Crystal record: YFeB2O6 (R-3)

This crystal was derived from InFeB2O6 (R-3; itself a constructed crystal) by replacing In by Y.

Structure relaxed by HSE06 in our DFT code. Also run on that structure: LDA+U (VASP; U = 4.3 eV on Fe d). Relaxed separately: r2SCAN (our DFT code).

Computing times, on virtual CPUs of a shared AMD EPYC server
Method | k-points | One run
HSE06 (our DFT code) | 5×5×5 | 57 s on 2 CPUs
r2SCAN (our DFT code) | 7×7×7 | 79 s on 1 CPU
LDA+U (VASP) | 7×7×7 | not given
r2SCAN (our DFT code, second run) | 7×7×7 | 46 s on 1 CPU
mTASK (VASP) | 7×7×7 | not given
DSH (our DFT code) | 4×4×4 | 61 s on 2 CPUs
PBEsol+DMFT (w2dynamics) | 8×8×8 | not given
One run is the wall time to compute the 10-atom cell from scratch, at fixed geometry with those k-points, plus any analysis of its bands, orbitals and charges, which differs between methods. One run of DSH (our DFT code) leaves out the run for its permittivity. Semilocal runs correct the energies, forces and stresses of HSE06 (our DFT code) for a coarse k-mesh, and a single run's time leaves them out. DMFT's k-points and times are for primitive cells, which can have fewer atoms, and one run covers its bands and all the iterations of its loop.

Bulk YFeB2O6 was computed with parallel spins. At its relaxed geometry under PBEsol, the lower of two antiparallel starts ends about 25 meV per magnetic atom lower, so the moment, gap and stability given are not the ground state's.

The crystal is trigonal (R-3). Its primitive cell in extended XYZ format, in Å:
10
Lattice="2.3938 -5.2118 -1.3821 0 -5.2118 2.7641 -2.3938 -5.2118 -1.3821" pbc="T T T"
B 0 -11.586 0
B 0 -4.049 0
O 0.783 -9.219 1.636
O -0.783 -6.417 -1.636
O 1.026 -9.219 -1.496
O -1.026 -6.417 1.496
O -1.808 -9.219 -0.14
O 1.808 -6.417 0.14
Fe 0 0 0
Y 0 -7.818 0

Y has 6 O at 2.29 Å; Fe has 6 O at 2.03 Å; B has 3 O at 1.37 Å.

Property | HSE06 | r2SCAN | LDA+U
Band gap (eV) | 3.75 | 1.84 | 2.01
Formation energy (eV/atom) | −2.686 | −2.728 | n/a
Spin moment per atom (μB) | 0.50 | 0.50 | 0.50
Volume per atom (Å³) | 10.35 | 10.37 | n/a
Harmonic-mean electron mass (m_e) | n/a | 3.418 | n/a
Harmonic-mean hole mass (m_e) | n/a | 1.60 | n/a

The hybrid DSH in our DFT code disagrees on the band gap, giving 6.34 eV. PBEsol+SOC in the program VASP disagrees on the band gap, giving 0.71 eV. Dynamical mean-field theory (PBEsol+DMFT in w2dynamics; U = 7.2 eV and J = 0.82 eV on Fe d; a static U of 8 eV on O p) describes the paramagnet at 600 K. Such results depend on U and J, and a gap is typically 0.6 eV off. The paramagnet is an insulator, whose states are 56% Fe d just below the gap and 90% just above. It has a gap of about 4.3 eV and unscreened d moments of up to 4.7 μB.

At 0 K, HSE06 finds no imaginary vibration at the zone centre.